Relaxed structures from a DFT study of an O vacancy holding one H in amorphous In-Ga-Zn oxide (In:Ga:Zn = 5:1:3)

They can include metastable forms and reference structures, such as a clean host or a free molecule. Learned potentials proposed many of the starting structures, and made any amorphous part.

A periodic cell (Ga8HIn40O95Zn24, charge +1), relaxed in HSE06:
168
Lattice="12.9703 0 0 0 12.9703 0 0 0 12.9703" pbc="T T T"
Ga 4.869 8.277 0.042
O 11.696 9.576 0.008
In 3.686 5.015 0.182
O 7.68 1.039 0.316
O 3.415 2.859 0.344
O 10.848 3.477 0.274
O 3.525 9.469 0.317
O 12.727 12.121 0.523
In 6.185 2.881 0.846
O 5.385 12.027 0.831
In 9.199 2.312 0.935
O 9.039 11.265 0.884
Zn 0.928 0.561 1.049
O 0.959 7.803 0.988
O 9.645 8.066 1.233
O 5.602 4.968 1.266
In 10.906 12.209 1.393
In 7.297 6.307 1.53
In 7.332 12.296 1.466
O 0.768 2.537 1.575
O 5.853 7.873 1.566
O 12.302 5.667 1.745
Zn 12.144 3.687 1.837
O 9.255 5.504 1.827
In 12.722 9.46 1.825
O 10.419 1.077 1.999
Zn 2.982 9.32 2.187
O 3.039 4.92 2.25
O 1.44 10.438 2.347
O 2.488 0.336 2.382
O 5.112 1.897 2.449
In 2.86 2.618 2.366
O 7.799 3.027 2.358
In 9.157 9.737 2.358
In 1.23 6.354 2.608
In 4.342 12.373 2.552
In 10.624 6.875 2.787
O 11.043 10.628 2.764
O 7.264 10.473 2.906
O 2.955 7.525 3.068
In 4.732 5.923 3.185
Zn 5.787 9.189 3.2
O 7.765 0.199 3.303
O 12.366 7.959 3.309
O 4.19 10.393 3.428
O 11.076 3.419 3.516
In 8.956 4.373 3.622
O 6.989 5.74 3.589
O 12.535 12.966 3.633
Zn 11.276 1.515 3.741
In 1.314 11.887 3.741
In 6.763 1.913 3.843
O 9.186 8.246 3.784
O 0.875 4.897 4.089
O 2.788 2.68 4.44
O 5.294 7.718 4.457
O 5.147 12.714 4.476
Zn 12.005 4.734 4.65
O 10.249 5.778 4.633
In 7.555 11.71 4.711
O 0.076 10.388 4.921
O 8.203 3.098 5.023
Ga 12.725 8.606 5.042
In 11.465 11.751 4.977
Ga 2.271 4.318 5.117
O 3.764 5.456 5.13
In 3.24 7.71 5.124
Zn 6.983 6.924 5.16
O 2.522 12.446 5.34
In 3.909 1.23 5.391
Ga 9.529 8.953 5.409
O 9.568 10.824 5.36
O 10.71 0.813 5.539
O 1.143 7.507 5.473
O 5.778 2.159 5.72
O 6.484 10.29 5.734
In 4.396 10.997 5.664
O 11.132 8.291 6.038
Zn 9.239 1.907 6.196
O 8.076 0.017 6.342
Zn 6.903 3.759 6.402
O 8.148 8.05 6.368
O 12.253 5.319 6.533
O 6.501 5.633 6.674
In 10.511 6.41 6.809
O 1.752 4.299 6.937
O 12.563 12.209 6.942
In 1.485 0.028 7.108
O 3.182 7.199 7.188
Ga 7.288 9.496 7.215
O 3.1 1.391 7.292
Zn 9.287 11.903 7.336
In 6.55 0.936 7.358
Zn 11.539 0.988 7.407
In 4.495 5.665 7.365
In 1.088 6.434 7.36
O 5.173 12.298 7.367
O 7.905 2.533 7.597
In 2.824 9.389 7.675
O 10.764 2.787 7.765
In 12.649 3.697 7.848
O 4.72 3.748 8.038
O 9.228 5.344 7.961
O 8.789 10.213 8.008
O 0.428 1.719 8.13
O 0.96 8.449 8.073
H 5.605 10.704 8.183
Zn 2.834 3.182 8.289
O 5.888 9.78 8.356
O 2.518 11.681 8.393
In 7.396 6.143 8.564
O 10.511 12.676 8.604
Zn 12.177 11.491 8.692
In 4.034 0.177 8.908
O 11.1 7.464 8.873
In 9.122 3.398 9.077
O 12.944 5.355 9.085
O 5.356 6.769 9.107
In 9.753 8.978 9.338
O 5.9 1.205 9.357
O 7.939 7.895 9.441
O 2.695 5.099 9.521
O 3.363 9.31 9.679
O 7.255 4.365 9.765
Zn 5.165 8.65 9.771
O 11.59 10.02 9.8
O 3.032 1.824 9.933
In 5.419 3.219 9.906
In 0.007 8.43 9.852
Zn 11.168 5.919 9.972
O 0.478 12.169 10.144
Ga 10.29 0.434 10.303
In 0.783 1.334 10.274
O 8.845 1.557 10.295
Zn 4.065 6.112 10.422
In 2.349 10.993 10.418
O 10.225 4.402 10.63
Ga 1.217 5.168 10.603
O 11.713 1.458 10.661
O 0.476 3.412 10.93
O 3.97 12.222 11.015
O 0.716 6.97 11.11
In 7.158 0.811 11.207
Zn 7.562 8.113 11.346
O 1.031 9.723 11.34
Zn 11.539 3.159 11.432
O 4.982 4.641 11.396
O 9.246 9.169 11.439
O 7.121 11.753 11.396
Zn 6.887 4.961 11.623
O 5.865 9.067 11.638
O 10.409 12.095 11.575
In 12.337 11.133 11.679
In 3.644 1.234 11.933
O 5.583 2.026 11.872
Zn 8.826 11.046 11.879
O 11.01 6.665 12.034
Zn 5.378 11.101 12.017
O 1.618 1.046 12.222
O 3.784 6.977 12.219
O 7.814 6.49 12.408
Zn 2.054 8.314 12.382
O 1.63 5.055 12.545
Ga 10.43 8.337 12.596
Zn 1.342 3.108 12.747
O 7.967 3.737 12.721
In 9.623 5.149 12.653
Zn 12.937 6.4 12.924

A periodic cell (Ga8HIn40O95Zn24, charge +1), relaxed in r2SCAN:
168
Lattice="12.9703 0 0 0 12.9703 0 0 0 12.9703" pbc="T T T"
O 11.635 9.56 0.018
In 3.665 5.011 0.191
O 3.53 9.498 0.187
O 7.703 1.029 0.271
O 3.373 2.858 0.347
O 10.869 3.497 0.253
O 12.724 12.082 0.552
O 5.399 12.078 0.732
In 6.192 2.904 0.81
In 9.202 2.319 0.891
O 9.091 11.275 0.893
Zn 0.873 0.579 1.023
O 1.016 7.816 0.976
O 9.505 8.043 1.232
O 5.617 5.004 1.257
In 7.353 12.293 1.439
In 7.343 6.374 1.476
O 5.855 7.901 1.513
In 10.951 12.231 1.549
O 0.737 2.536 1.572
O 12.299 5.678 1.748
Zn 12.131 3.696 1.82
O 9.266 5.488 1.793
In 12.723 9.461 1.794
O 10.493 1.164 1.954
Zn 2.89 9.222 1.992
O 2.458 0.364 2.313
O 7.767 3 2.332
O 3.038 4.909 2.269
O 1.455 10.416 2.338
O 5.104 1.861 2.358
In 2.822 2.629 2.394
In 9.126 9.752 2.372
In 4.406 12.609 2.445
In 1.225 6.35 2.622
In 10.598 6.89 2.785
O 11.041 10.562 2.817
O 7.211 10.484 2.883
O 2.992 7.53 3.037
Zn 5.833 9.141 3.139
O 4.223 10.424 3.089
In 4.778 5.902 3.168
O 7.945 0.18 3.258
O 12.369 7.948 3.287
O 11.074 3.451 3.508
O 12.454 12.928 3.497
In 8.932 4.357 3.576
O 7.015 5.795 3.566
Zn 11.275 1.55 3.731
In 1.311 11.931 3.677
In 6.76 1.813 3.822
O 9.127 8.264 3.816
H 3.91 10.508 4.002
O 0.892 4.864 4.105
O 5.363 12.802 4.298
O 2.876 2.624 4.475
O 5.324 7.767 4.459
Zn 12.004 4.742 4.644
O 10.212 5.783 4.616
In 7.426 11.752 4.701
O 0.127 10.412 4.9
O 8.214 3.076 4.984
Ga 12.731 8.639 5.009
In 11.477 11.749 4.981
Ga 2.306 4.251 5.116
O 3.783 5.451 5.132
Zn 7.057 6.987 5.139
In 3.251 7.652 5.113
O 2.468 12.519 5.27
O 1.148 7.518 5.428
Ga 9.518 9.026 5.422
O 9.577 10.879 5.385
O 10.762 0.842 5.516
In 3.994 1.058 5.475
O 5.78 2.211 5.692
O 6.734 10.19 5.857
O 11.149 8.342 6.002
Zn 9.288 1.947 6.173
O 8.078 0.083 6.307
Zn 6.886 3.795 6.297
O 8.308 7.943 6.431
O 12.188 5.35 6.516
O 6.533 5.662 6.644
In 4.815 10.6 6.586
In 10.407 6.471 6.715
O 1.721 4.29 6.92
O 12.562 12.182 6.931
In 1.493 12.968 7.075
O 3.138 7.172 7.198
O 5.082 12.591 7.151
O 3.04 1.418 7.332
In 1.013 6.409 7.31
Zn 9.257 11.898 7.263
Zn 11.542 0.977 7.398
In 6.613 1.055 7.366
In 4.505 5.65 7.361
O 7.932 2.646 7.547
Ga 7.386 9.275 7.51
O 10.735 2.779 7.725
In 12.629 3.684 7.808
In 2.689 9.273 7.777
O 4.723 3.72 8.014
O 0.833 8.417 8.047
O 0.398 1.7 8.117
O 9.342 5.411 8.124
O 8.835 10.25 8.072
O 5.754 9.608 8.22
Zn 2.814 3.201 8.279
O 2.583 11.629 8.377
In 7.397 6.103 8.569
O 10.496 12.669 8.553
Zn 12.168 11.492 8.677
In 4.03 0.212 8.91
O 11.125 7.506 8.898
In 9.112 3.367 9.101
O 12.919 5.345 9.072
O 5.352 6.705 9.118
O 7.892 7.999 9.271
O 5.92 1.183 9.351
In 9.81 9.027 9.374
O 2.69 5.054 9.52
Zn 11.022 5.834 9.741
Zn 5.105 8.63 9.71
O 7.228 4.336 9.763
O 3.251 9.184 9.782
O 11.616 10.056 9.823
In 5.333 3.193 9.93
In 12.931 8.396 9.892
O 3.108 1.884 9.975
O 0.492 12.17 10.115
In 0.781 1.332 10.245
Ga 10.277 0.418 10.255
O 8.823 1.532 10.252
Zn 4.043 6.092 10.424
In 2.337 10.983 10.446
O 11.697 1.453 10.63
O 10.236 4.368 10.629
Ga 1.195 5.156 10.59
O 0.485 3.395 10.915
O 3.977 12.214 10.988
O 0.787 6.973 11.115
In 7.143 0.772 11.189
Zn 7.529 8.13 11.236
Zn 11.561 3.141 11.436
O 4.967 4.637 11.422
O 9.21 9.148 11.433
O 0.985 9.729 11.371
O 7.128 11.702 11.375
O 10.39 12.083 11.523
Zn 6.871 4.969 11.599
O 5.849 9.055 11.559
In 12.308 11.145 11.689
O 5.576 2.016 11.867
Zn 8.836 11.041 11.896
In 3.64 1.201 11.98
Zn 5.372 11.071 11.975
O 11.033 6.682 12.058
O 1.593 1.022 12.204
O 3.77 6.962 12.208
O 7.817 6.515 12.314
Zn 2.061 8.269 12.274
O 1.594 5.049 12.559
In 9.643 5.161 12.608
Ga 10.373 8.313 12.62
Zn 1.328 3.099 12.742
O 7.974 3.755 12.689
Zn 12.935 6.405 12.921
Ga 4.871 8.278 12.946

A periodic cell (Ga8HIn40O95Zn24, charge +1), relaxed in HSE06:
168
Lattice="12.9703 0 0 0 12.9703 0 0 0 12.9703" pbc="T T T"
O 11.677 9.548 0.006
In 3.677 5 0.171
O 3.508 9.458 0.212
O 7.704 1.03 0.272
O 3.386 2.853 0.344
O 10.846 3.486 0.254
O 12.707 12.123 0.519
In 6.202 2.889 0.804
O 5.437 12.036 0.771
In 9.201 2.306 0.892
O 9.099 11.284 0.911
Zn 0.906 0.577 0.991
O 1.002 7.802 0.983
O 5.612 4.971 1.244
O 9.556 8.067 1.252
In 7.309 6.328 1.478
O 5.846 7.875 1.511
In 7.375 12.301 1.452
O 0.751 2.538 1.562
In 10.978 12.221 1.569
Zn 12.129 3.686 1.811
O 9.248 5.504 1.808
O 12.307 5.665 1.758
In 12.707 9.428 1.81
O 10.452 1.131 1.968
Zn 2.864 9.227 2.015
O 3.049 4.911 2.245
O 2.467 0.353 2.305
O 5.121 1.854 2.344
O 7.779 2.997 2.329
O 1.416 10.415 2.35
In 2.822 2.624 2.375
In 9.133 9.755 2.385
In 4.408 12.607 2.436
In 1.243 6.316 2.585
In 10.588 6.897 2.791
O 11.047 10.545 2.796
O 7.229 10.476 2.908
O 2.968 7.515 3.042
Zn 5.823 9.14 3.118
O 4.212 10.424 3.093
In 4.766 5.898 3.16
O 7.895 0.184 3.277
O 12.356 7.935 3.301
O 11.08 3.436 3.504
O 12.437 12.903 3.512
In 8.959 4.336 3.563
O 6.967 5.793 3.557
Zn 11.252 1.53 3.733
In 1.295 11.926 3.681
In 6.747 1.832 3.812
O 9.148 8.27 3.823
H 3.937 10.519 4.011
O 0.915 4.877 4.099
O 5.321 12.799 4.296
O 2.893 2.631 4.445
O 5.292 7.778 4.459
Zn 12.026 4.737 4.62
O 10.215 5.765 4.6
In 7.377 11.761 4.706
O 0.105 10.401 4.916
O 8.21 3.085 4.971
Ga 12.723 8.626 5.016
In 11.488 11.751 5.019
Ga 2.318 4.247 5.107
O 3.794 5.438 5.114
Zn 7.019 6.988 5.137
In 3.235 7.609 5.102
O 2.426 12.555 5.261
Ga 9.524 9.02 5.433
O 9.602 10.87 5.4
O 10.756 0.841 5.528
In 3.98 1.061 5.461
O 1.15 7.536 5.465
O 5.78 2.199 5.681
O 6.702 10.227 5.879
O 11.14 8.305 6.01
Zn 9.267 1.933 6.163
O 8.059 0.067 6.314
Zn 6.887 3.791 6.293
O 8.274 7.966 6.418
O 12.194 5.331 6.504
O 6.54 5.661 6.654
In 10.416 6.433 6.679
In 4.808 10.611 6.663
O 1.719 4.292 6.903
O 12.575 12.201 6.943
In 1.497 0.016 7.08
O 3.149 7.147 7.177
O 5.075 12.604 7.163
O 3.041 1.436 7.308
In 1.018 6.39 7.312
Zn 9.253 11.886 7.261
Zn 11.54 0.989 7.405
In 6.605 1.056 7.357
In 4.528 5.663 7.367
O 7.93 2.638 7.544
Ga 7.396 9.301 7.492
O 10.739 2.793 7.739
In 12.627 3.684 7.805
In 2.699 9.226 7.771
O 4.724 3.744 8.019
O 0.403 1.718 8.126
O 9.348 5.425 8.099
O 0.866 8.372 8.08
O 8.857 10.231 8.075
Zn 2.818 3.218 8.272
O 5.798 9.635 8.254
O 2.584 11.694 8.394
O 10.489 12.681 8.545
In 7.411 6.12 8.565
Zn 12.164 11.515 8.693
In 4.023 0.247 8.903
O 11.135 7.518 8.949
In 9.111 3.369 9.09
O 12.917 5.332 9.057
O 5.36 6.715 9.114
O 5.921 1.201 9.34
O 7.916 7.978 9.307
In 9.813 9.022 9.393
O 2.675 5.068 9.515
O 7.241 4.351 9.746
Zn 11.022 5.827 9.73
Zn 5.126 8.646 9.722
O 3.276 9.223 9.759
O 11.623 10.056 9.819
In 5.362 3.202 9.909
In 12.931 8.401 9.896
O 3.115 1.904 9.956
O 0.488 12.184 10.13
Ga 10.271 0.418 10.249
In 0.754 1.341 10.25
O 8.819 1.536 10.248
Zn 4.048 6.08 10.412
In 2.343 11.002 10.42
O 11.68 1.463 10.62
O 10.21 4.38 10.627
Ga 1.189 5.16 10.589
O 0.465 3.407 10.921
O 3.97 12.234 10.998
O 0.762 6.969 11.116
In 7.149 0.783 11.186
Zn 7.541 8.128 11.264
O 1.003 9.741 11.339
Zn 11.536 3.152 11.423
O 4.976 4.621 11.399
O 7.144 11.726 11.369
O 9.222 9.151 11.451
O 10.398 12.072 11.493
Zn 6.881 4.958 11.594
O 5.854 9.059 11.582
In 12.315 11.141 11.686
In 3.641 1.235 11.938
O 5.586 2.013 11.862
Zn 8.846 11.05 11.911
Zn 5.392 11.1 11.97
O 11.016 6.671 12.096
O 1.607 1.051 12.178
O 3.788 6.945 12.201
O 7.81 6.505 12.34
Zn 2.048 8.273 12.283
O 1.615 5.05 12.546
In 9.634 5.159 12.625
Ga 10.391 8.32 12.63
Zn 1.337 3.109 12.733
O 7.974 3.753 12.7
Zn 12.921 6.405 12.921
Ga 4.862 8.27 12.949

A periodic cell (Ga8HIn40O95Zn24, charge +1), relaxed in r2SCAN:
168
Lattice="12.9703 0 0 0 12.9703 0 0 0 12.9703" pbc="T T T"
Ga 4.886 8.329 0.09
O 11.678 9.608 0.054
O 7.703 1.011 0.245
O 10.862 3.486 0.239
In 3.688 5.003 0.198
O 3.387 2.845 0.338
O 3.554 9.548 0.344
O 12.77 12.118 0.49
In 6.188 2.885 0.794
O 5.427 12.079 0.753
In 9.181 2.311 0.892
O 9.161 11.303 0.868
O 0.974 7.821 0.988
Zn 0.874 0.613 1.073
O 9.596 8.007 1.204
O 5.634 4.99 1.254
In 7.394 12.287 1.432
In 11.035 12.232 1.537
O 0.757 2.573 1.59
In 7.355 6.338 1.559
O 5.873 7.877 1.62
O 12.281 5.687 1.722
Zn 12.129 3.706 1.821
O 9.286 5.468 1.836
In 12.778 9.447 1.833
O 10.457 1.142 1.925
Zn 3.046 9.381 2.209
O 5.068 1.905 2.337
O 7.759 3.017 2.325
O 3.029 4.902 2.26
In 9.204 9.72 2.305
O 2.441 0.367 2.409
In 2.862 2.632 2.399
O 1.476 10.437 2.413
In 4.349 12.506 2.43
In 1.247 6.343 2.562
In 10.647 6.86 2.824
O 7.345 10.513 2.885
O 11.066 10.581 2.85
O 2.98 7.553 3
In 4.794 5.957 3.11
Zn 5.882 9.217 3.197
O 7.843 0.247 3.26
O 12.412 7.946 3.347
O 12.474 12.927 3.308
O 4.325 10.478 3.38
O 11.102 3.463 3.521
In 8.958 4.348 3.621
O 7.014 5.78 3.629
Zn 11.273 1.556 3.667
In 6.66 1.878 3.819
O 9.206 8.251 3.782
In 1.304 11.946 3.758
O 0.881 4.935 4.099
O 5.176 0.021 4.295
O 2.781 2.641 4.508
O 5.303 7.83 4.471
Zn 12.037 4.717 4.725
O 10.268 5.763 4.684
In 7.837 11.768 4.687
In 11.487 11.811 4.887
O 8.153 3.072 4.978
O 3.841 5.475 4.987
O 0.091 10.424 5.014
Ga 2.34 4.359 5.053
In 3.229 7.577 5.055
Ga 12.74 8.623 5.081
Zn 6.882 6.928 5.245
O 10.539 0.783 5.308
O 2.716 12.019 5.322
Ga 9.494 8.924 5.435
In 4.701 11.232 5.411
O 9.636 10.805 5.471
In 3.87 1.194 5.58
O 1.16 7.551 5.596
O 6.582 10.402 5.648
O 5.708 2.261 5.72
O 11.127 8.297 6.057
Zn 9.211 1.915 6.167
O 12.889 12.955 6.17
Zn 6.861 3.825 6.291
O 8.129 0.034 6.407
O 8.079 8.102 6.405
O 12.276 5.265 6.628
O 6.353 5.611 6.712
In 10.513 6.412 6.835
O 2.122 4.57 6.892
O 5.077 12.585 7.048
Zn 11.666 1.068 7.093
O 3.4 7.329 7.086
In 1.545 12.184 7.088
Ga 7.051 9.515 7.231
In 6.585 1.028 7.345
O 2.798 0.972 7.355
Zn 9.321 11.842 7.372
O 7.865 2.642 7.525
In 4.29 5.496 7.501
In 1.167 6.401 7.507
H 0.313 10.716 7.618
O 10.664 2.643 7.68
Zn 2.531 2.854 8.041
O 9.195 5.363 8.017
O 5.435 9.418 8.043
O 4.414 3.519 8.065
In 12.341 3.775 8.142
O 8.492 10.304 8.137
O 0.672 2.234 8.304
O 1.205 8.334 8.326
In 3.247 9.009 8.268
O 2.88 11.179 8.428
O 10.787 12.607 8.387
In 7.298 6.113 8.579
Zn 12.314 11.387 8.696
In 4.082 0.032 8.89
O 10.972 7.522 8.854
In 9.007 3.377 9.091
O 5.298 6.663 9.148
O 12.806 5.474 9.226
O 5.914 1.102 9.336
In 9.613 9.036 9.334
O 2.556 5.601 9.44
O 7.753 7.923 9.534
O 7.115 4.283 9.743
Zn 5.584 8.606 9.82
In 5.169 3.113 9.933
In 12.888 8.427 9.885
O 11.516 10.016 9.859
O 3.167 1.737 9.982
Zn 11.001 5.997 10.002
Ga 10.39 0.431 10.079
O 8.854 1.436 10.086
O 0.645 12.191 10.078
In 0.871 1.382 10.254
O 3.607 9.077 10.283
O 11.749 1.541 10.459
Zn 3.99 6.308 10.523
O 10.205 4.354 10.584
Ga 1.184 5.27 10.645
In 2.454 10.889 10.567
O 0.507 3.476 10.98
O 4.044 12.172 11.029
In 7.181 0.786 11.14
O 0.67 7.048 11.217
Zn 11.569 3.152 11.426
O 4.855 4.657 11.363
O 0.991 9.737 11.379
O 7.183 11.717 11.364
O 10.459 12.138 11.396
Zn 7.652 8.078 11.516
O 9.256 9.189 11.462
Zn 6.785 4.919 11.578
In 12.348 11.17 11.659
O 5.585 2.006 11.846
O 6.008 9.08 11.771
Zn 8.916 11.11 11.865
In 3.657 1.148 12.001
O 10.953 6.666 11.993
Zn 5.457 11.057 12.001
O 1.603 1.044 12.241
O 7.785 6.4 12.411
O 3.792 7 12.365
Zn 2.091 8.308 12.368
O 7.957 3.693 12.629
O 1.637 5.109 12.575
In 9.594 5.122 12.629
Ga 10.455 8.35 12.6
Zn 1.355 3.139 12.763
Zn 12.905 6.422 12.943

A periodic cell (Ga8HIn40O95Zn24, charge +1), relaxed in HSE06:
168
Lattice="12.9703 0 0 0 12.9703 0 0 0 12.9703" pbc="T T T"
O 11.719 9.607 0.045
Ga 4.887 8.322 0.087
O 7.706 1.005 0.249
O 10.838 3.472 0.248
In 3.698 4.998 0.182
O 3.394 2.846 0.329
O 3.55 9.525 0.353
O 12.74 12.184 0.45
In 6.201 2.879 0.789
O 5.469 12.046 0.788
In 9.179 2.296 0.898
O 9.164 11.302 0.882
Zn 0.907 0.623 1.04
O 0.969 7.808 0.991
O 5.625 4.966 1.241
O 9.671 8.025 1.219
In 11.053 12.221 1.548
In 7.418 12.293 1.458
O 0.773 2.583 1.579
In 7.321 6.29 1.565
O 5.858 7.851 1.621
O 12.288 5.681 1.728
Zn 12.132 3.703 1.819
O 9.268 5.481 1.85
In 12.764 9.412 1.851
O 10.399 1.094 1.956
O 3.033 4.919 2.235
Zn 3.033 9.388 2.217
O 5.078 1.925 2.323
O 7.772 3.011 2.327
In 9.221 9.714 2.312
O 2.444 0.36 2.393
In 2.87 2.641 2.381
O 1.448 10.438 2.382
In 4.347 12.513 2.409
In 1.256 6.33 2.55
In 10.645 6.858 2.83
O 11.078 10.57 2.831
O 7.38 10.501 2.91
O 2.951 7.561 3.019
In 4.774 5.982 3.097
Zn 5.878 9.226 3.188
O 7.772 0.235 3.298
O 12.473 12.906 3.339
O 12.408 7.931 3.36
O 4.33 10.504 3.362
O 11.105 3.446 3.515
In 8.986 4.331 3.614
O 6.96 5.781 3.617
Zn 11.25 1.534 3.672
In 1.302 11.924 3.737
In 6.645 1.901 3.813
O 9.228 8.251 3.781
O 0.89 4.947 4.095
O 5.092 0.067 4.28
O 2.793 2.665 4.482
O 5.271 7.852 4.468
Zn 12.045 4.718 4.711
O 10.274 5.749 4.671
In 7.857 11.751 4.704
In 11.5 11.805 4.915
O 8.148 3.087 4.969
Ga 2.346 4.375 5.047
O 3.835 5.488 4.96
O 0.074 10.404 5.003
In 3.214 7.564 5.063
Ga 12.731 8.606 5.093
Zn 6.833 6.926 5.244
O 10.53 0.772 5.322
O 2.682 11.964 5.313
Ga 9.488 8.911 5.438
In 4.688 11.278 5.38
O 9.646 10.795 5.468
In 3.867 1.238 5.574
O 1.157 7.555 5.627
O 5.716 2.264 5.715
O 6.552 10.448 5.663
O 11.112 8.27 6.061
Zn 9.19 1.909 6.155
O 12.855 12.921 6.231
Zn 6.868 3.83 6.299
O 8.12 0.019 6.421
O 8.042 8.125 6.376
O 12.276 5.249 6.623
O 6.34 5.614 6.725
In 10.527 6.39 6.843
O 2.139 4.589 6.884
O 5.062 12.612 7.034
Zn 11.62 1.052 7.112
O 3.422 7.347 7.085
In 1.556 12.18 7.073
Ga 7.038 9.526 7.22
O 2.789 0.98 7.319
In 6.582 1.027 7.334
Zn 9.301 11.825 7.396
O 7.867 2.63 7.527
In 4.292 5.518 7.525
In 1.175 6.399 7.514
H 0.356 10.719 7.646
O 10.671 2.656 7.701
O 9.173 5.356 7.975
Zn 2.545 2.864 8.06
O 4.422 3.547 8.078
In 12.352 3.772 8.128
O 5.443 9.418 8.059
O 8.5 10.267 8.137
O 0.689 2.258 8.334
O 1.232 8.318 8.342
In 3.262 9.015 8.276
O 2.89 11.198 8.429
O 10.766 12.601 8.403
In 7.301 6.114 8.577
Zn 12.312 11.395 8.707
In 4.077 0.049 8.871
O 10.968 7.507 8.857
In 9.012 3.383 9.083
O 12.812 5.46 9.207
O 5.306 6.663 9.158
O 5.915 1.106 9.322
In 9.618 9.011 9.341
O 2.55 5.603 9.438
O 7.775 7.892 9.554
O 7.129 4.288 9.738
Zn 5.593 8.611 9.83
O 3.174 1.737 9.95
In 5.209 3.118 9.916
In 12.91 8.442 9.879
O 11.525 9.995 9.854
Zn 11.038 6.003 10.036
Ga 10.38 0.43 10.091
O 8.855 1.449 10.103
O 0.643 12.2 10.09
In 0.848 1.389 10.259
O 3.616 9.109 10.277
O 11.739 1.536 10.469
Zn 3.995 6.285 10.522
O 10.188 4.368 10.586
Ga 1.179 5.273 10.638
In 2.461 10.909 10.553
O 0.483 3.488 10.993
O 4.039 12.192 11.033
In 7.185 0.787 11.14
O 0.637 7.042 11.203
O 7.194 11.729 11.346
Zn 11.544 3.157 11.417
O 4.866 4.639 11.353
O 1.008 9.75 11.359
O 10.463 12.113 11.374
Zn 7.664 8.071 11.53
O 9.272 9.18 11.468
Zn 6.796 4.912 11.58
In 12.356 11.17 11.657
O 5.597 2.004 11.837
O 6.016 9.077 11.783
Zn 8.918 11.106 11.877
In 3.661 1.184 11.955
O 10.946 6.656 12.014
Zn 5.473 11.076 12
O 1.623 1.069 12.213
O 7.787 6.394 12.437
O 3.805 6.991 12.357
Zn 2.09 8.323 12.379
O 1.659 5.117 12.549
O 7.957 3.693 12.648
In 9.588 5.12 12.648
Ga 10.483 8.357 12.6
Zn 1.366 3.153 12.753
Zn 12.909 6.418 12.943
